Relaxed structures: P63/mmc Ti(0001) on R-3c Ga2O3(0001)

3 cells of Ti(0001) on 1 of Ga2O3(0001), with [01-10] along [1-210]; the film is strained by −1.8% and −1.8% in the plane and +1.1% along its normal. The learned potential PET-MAD placed the film on the substrate, for up to three pairs of terminations. DFT then relaxed up to 6 Å on each side of the interface, with the rest of the substrate held and the rest of the film rigid, and the same atoms of each slab alone.

The interface (Ga16O24Ti15), relaxed in r2SCAN+rVV10:
55
Lattice="4.9855 0 0 -2.4927 4.3175 0 0 0 40.96" pbc="T T F"
Ga 0 2.878 6.753
O 1.554 0.06 6.888
O 4.155 1.317 6.888
O 1.766 2.94 6.887
Ga 2.492 1.438 7.777
Ga 4.985 0 8.13
O 3.268 0.106 9.127
O 0.952 1.434 9.128
O 3.258 2.776 9.127
Ga -0.001 2.879 9.983
Ga 2.493 1.44 10.546
O -0.756 1.568 11.377
O 1.513 2.878 11.377
O -0.756 4.188 11.377
Ga 0 0 12.202
Ga 0 2.878 12.79
O 3.473 0 13.614
O 0.756 1.31 13.614
O -1.736 3.008 13.614
Ga 2.493 1.439 14.438
Ga 0 0 15.027
O 1.736 0.129 15.851
O 4.005 1.439 15.851
O 1.736 2.749 15.851
Ga 0 2.878 16.675
Ga 2.493 1.439 17.264
O 0.757 1.57 18.097
O -1.512 2.88 18.07
O 0.762 4.186 18.074
Ga -2.489 4.311 18.879
Ga 0.001 2.881 19.5
O 1.545 0.002 20.313
O 4.17 1.344 20.319
O 1.748 3.023 20.318
Ga 2.487 1.46 21.273
Ga -0.007 0.023 21.628
O 0.953 1.419 22.396
O 3.336 0.189 22.646
O 3.194 2.911 22.685
Ga 0.075 2.798 23.172
Ti 3.263 0.472 24.731
Ti 3.012 3.18 24.782
Ti 0.646 1.831 25.456
Ti 1.551 0.245 27.329
Ti 3.771 1.861 27.348
Ti 1.536 3.446 27.342
Ti 3.112 0.404 29.681
Ti 0.619 1.843 29.681
Ti -1.874 3.282 29.681
Ti 1.449 0.4 32.064
Ti -1.044 1.839 32.064
Ti 1.449 3.278 32.064
Ti 3.109 0.398 34.258
Ti 0.617 1.837 34.258
Ti -1.876 3.276 34.258

The strained slab of P63/mmc Ti(0001) alone (Ti15), relaxed in r2SCAN+rVV10:
15
Lattice="4.9855 0 0 -2.4927 4.3175 0 0 0 22.4" pbc="T T F"
Ti 3.14 0.361 6.63
Ti 0.648 1.8 6.628
Ti -1.845 3.24 6.627
Ti 1.479 0.363 8.809
Ti -1.014 1.803 8.807
Ti 1.48 3.241 8.808
Ti 3.142 0.367 11.2
Ti 0.649 1.806 11.2
Ti -1.843 3.245 11.2
Ti 1.479 0.362 13.583
Ti -1.014 1.802 13.583
Ti 1.479 3.241 13.583
Ti 3.139 0.361 15.778
Ti 0.647 1.8 15.778
Ti -1.846 3.239 15.778
